Relaxed surfaces of NiTe4Pd4Bi2 (P3m1)

Miller indices refer to the conventional cell with roughly a = 4.2 Å, c = 16.4 Å. A slab's termination, or an adsorbate's site, needn't be the most stable one. Unless it was free, the lattice is the bulk crystal's, which may come from another functional.

A (0001) slab (2 Bi, 1 Ni, 4 Pd and 4 Te atoms), relaxed in RPBE with the first 5 atoms held:
11
Lattice="4.1602 0 0 -2.0801 3.6029 0 0 0 28.5553" pbc="T T F"
Pd 0 0 11.158
Bi 0 2.402 12.675
Pd 0 0 14.16
Te 2.08 1.201 15.591
Pd 0 0 17.052
Te 0 2.402 7.177
Ni 0 0 8.338
Te 2.08 1.201 9.654
Bi 0 2.402 18.632
Pd 0 0 20.148
Te 2.08 1.201 21.383

A (0001) slab with O added as an adsorbate (6 Bi, 3 Ni, 1 O, 12 Pd and 12 Te atoms), relaxed in RPBE with the first 24 atoms held:
34
Lattice="0 7.2057 0 -6.2404 3.6029 0 0 0 28.5553" pbc="T T F"
Te -2.08 1.201 5.922
Te -4.16 4.804 5.922
Te 0 4.804 5.922
Pd 0 0 7.157
Pd -2.08 3.603 7.157
Pd -4.16 7.206 7.157
Bi -4.16 2.402 8.674
Bi 0 2.402 8.674
Bi -2.08 6.005 8.674
Pd 0 0 10.253
Pd -2.08 3.603 10.253
Pd -4.16 7.206 10.253
Te -2.08 1.201 11.714
Te -4.16 4.804 11.714
Te 0 4.804 11.714
Pd 0 0 13.146
Pd -2.08 3.603 13.146
Pd -4.16 7.206 13.146
Bi -4.16 2.402 14.63
Bi 0 2.402 14.63
Bi -2.08 6.005 14.63
Pd 0 0 16.147
Pd -2.08 3.603 16.147
Pd -4.16 7.206 16.147
Te 0 4.802 17.577
Te -2.05 1.202 17.65
Te -4.19 4.805 17.65
Ni -2.067 3.55 18.951
Ni 0 6.959 19.046
Ni -4.174 7.153 18.951
Te -2.158 5.885 20.124
Te -4.083 9.488 20.124
Te 0 2.925 20.408
O 0 0.993 20.53

A (0001) slab with O added as an adsorbate (6 Bi, 3 Ni, 1 O, 12 Pd and 12 Te atoms), relaxed in RPBE with the first 24 atoms held:
34
Lattice="0 7.2057 0 -6.2404 3.6029 0 0 0 28.5553" pbc="T T F"
Te -2.08 1.201 5.922
Te -4.16 4.804 5.922
Te 0 4.804 5.922
Pd 0 0 7.157
Pd -2.08 3.603 7.157
Pd -4.16 7.206 7.157
Bi -4.16 2.402 8.674
Bi 0 2.402 8.674
Bi -2.08 6.005 8.674
Pd 0 0 10.253
Pd -2.08 3.603 10.253
Pd -4.16 7.206 10.253
Te -2.08 1.201 11.714
Te -4.16 4.804 11.714
Te 0 4.804 11.714
Pd 0 0 13.146
Pd -2.08 3.603 13.146
Pd -4.16 7.206 13.146
Bi -4.16 2.402 14.63
Bi 0 2.402 14.63
Bi -2.08 6.005 14.63
Pd 0 0 16.147
Pd -2.08 3.603 16.147
Pd -4.16 7.206 16.147
Te -4.148 4.797 17.45
Te -2.139 8.333 17.888
Te -6.206 8.494 17.888
Ni -6.122 3.777 18.939
Ni -4.252 7.017 18.939
Ni -2.135 3.634 18.961
Te -0.08 2.448 20.15
Te -4.206 2.927 20.386
Te -2.558 5.782 20.386
O -3.816 4.605 21.523

A (0001) slab with O added as an adsorbate (6 Bi, 3 Ni, 1 O, 12 Pd and 12 Te atoms), relaxed in RPBE with the first 24 atoms held:
34
Lattice="0 7.2057 0 -6.2404 3.6029 0 0 0 28.5553" pbc="T T F"
Te -2.08 1.201 5.922
Te -4.16 4.804 5.922
Te 0 4.804 5.922
Pd 0 0 7.157
Pd -2.08 3.603 7.157
Pd -4.16 7.206 7.157
Bi -4.16 2.402 8.674
Bi 0 2.402 8.674
Bi -2.08 6.005 8.674
Pd 0 0 10.253
Pd -2.08 3.603 10.253
Pd -4.16 7.206 10.253
Te -2.08 1.201 11.714
Te -4.16 4.804 11.714
Te 0 4.804 11.714
Pd 0 0 13.146
Pd -2.08 3.603 13.146
Pd -4.16 7.206 13.146
Bi -4.16 2.402 14.63
Bi 0 2.402 14.63
Bi -2.08 6.005 14.63
Pd 0 0 16.147
Pd -2.08 3.603 16.147
Pd -4.16 7.206 16.147
Te -4.182 4.816 17.529
Te -1.994 1.216 17.836
Te -6.21 8.325 17.836
Ni -2.201 3.673 18.867
Ni -6.145 3.552 18.984
Ni -4.069 7.148 18.984
Te -4.067 2.429 20.158
Te -2.057 5.91 20.158
Te -5.617 5.645 20.48
O -4.218 4.837 21.511

A (0001) slab (6 Bi, 3 Ni, 12 Pd and 12 Te atoms), relaxed in RPBE with the first 24 atoms held:
33
Lattice="0 7.2057 0 -6.2404 3.6029 0 0 0 28.5553" pbc="T T F"
Te -2.08 1.201 5.922
Te -4.16 4.804 5.922
Te 0 4.804 5.922
Pd 0 0 7.157
Pd -2.08 3.603 7.157
Pd -4.16 7.206 7.157
Bi -4.16 2.402 8.674
Bi 0 2.402 8.674
Bi -2.08 6.005 8.674
Pd 0 0 10.253
Pd -2.08 3.603 10.253
Pd -4.16 7.206 10.253
Te -2.08 1.201 11.714
Te -4.16 4.804 11.714
Te 0 4.804 11.714
Pd 0 0 13.146
Pd -2.08 3.603 13.146
Pd -4.16 7.206 13.146
Bi -4.16 2.402 14.63
Bi 0 2.402 14.63
Bi -2.08 6.005 14.63
Pd 0 0 16.147
Pd -2.08 3.603 16.147
Pd -4.16 7.206 16.147
Te -4.161 4.801 17.648
Te 0 4.801 17.642
Te -2.08 8.404 17.648
Ni -2.081 3.598 18.964
Ni -4.159 7.201 18.964
Ni 0 7.202 18.964
Te 0 2.4 20.131
Te -2.077 5.999 20.132
Te -4.163 9.602 20.132

A (0001) slab with OH added as an adsorbate (6 Bi, 1 H, 3 Ni, 1 O, 12 Pd and 12 Te atoms), relaxed in RPBE with the first 24 atoms held:
35
Lattice="0 7.2057 0 -6.2404 3.6029 0 0 0 28.5553" pbc="T T F"
Te -2.08 1.201 5.922
Te -4.16 4.804 5.922
Te 0 4.804 5.922
Pd 0 0 7.157
Pd -2.08 3.603 7.157
Pd -4.16 7.206 7.157
Bi -4.16 2.402 8.674
Bi 0 2.402 8.674
Bi -2.08 6.005 8.674
Pd 0 0 10.253
Pd -2.08 3.603 10.253
Pd -4.16 7.206 10.253
Te -2.08 1.201 11.714
Te -4.16 4.804 11.714
Te 0 4.804 11.714
Pd 0 0 13.146
Pd -2.08 3.603 13.146
Pd -4.16 7.206 13.146
Bi -4.16 2.402 14.63
Bi 0 2.402 14.63
Bi -2.08 6.005 14.63
Pd 0 0 16.147
Pd -2.08 3.603 16.147
Pd -4.16 7.206 16.147
Te -4.167 4.807 17.561
Te -2.03 1.219 17.722
Te -6.23 8.343 17.738
Ni -2.147 3.629 18.926
Ni -4.092 7.149 18.999
Ni -6.167 10.765 19.006
Te -4.095 2.376 20.137
Te -2.035 5.946 20.136
Te -6.015 5.857 20.274
O -5.271 5.259 22.109
H -4.957 6.061 22.567

A (0001) slab with OH added as an adsorbate (6 Bi, 1 H, 3 Ni, 1 O, 12 Pd and 12 Te atoms), relaxed in RPBE with the first 24 atoms held:
35
Lattice="0 7.2057 0 -6.2404 3.6029 0 0 0 28.5553" pbc="T T F"
Te -4.16 2.402 5.927
Te 0 2.402 5.927
Te -2.08 6.005 5.927
Ni 0 0 7.088
Ni -2.08 3.603 7.088
Ni -4.16 7.206 7.088
Te -2.08 1.201 8.404
Te -4.16 4.804 8.404
Te 0 4.804 8.404
Pd 0 0 9.908
Pd -2.08 3.603 9.908
Pd -4.16 7.206 9.908
Bi -4.16 2.402 11.425
Bi 0 2.402 11.425
Bi -2.08 6.005 11.425
Pd 0 0 12.91
Pd -2.08 3.603 12.91
Pd -4.16 7.206 12.91
Te -2.08 1.201 14.341
Te -4.16 4.804 14.341
Te 0 4.804 14.341
Pd 0 0 15.802
Pd -2.08 3.603 15.802
Pd -4.16 7.206 15.802
Bi -0.003 2.415 17.357
Bi -2.073 6.009 17.397
Bi -4.151 9.598 17.357
Pd -6.22 3.614 18.901
Pd -2.054 3.563 18.929
Pd -4.182 7.248 18.929
Te -4.167 4.8 20.118
Te -0.022 4.827 20.164
Te -2.071 8.376 20.164
O -4.585 4.559 22.121
H -3.856 4.98 22.615
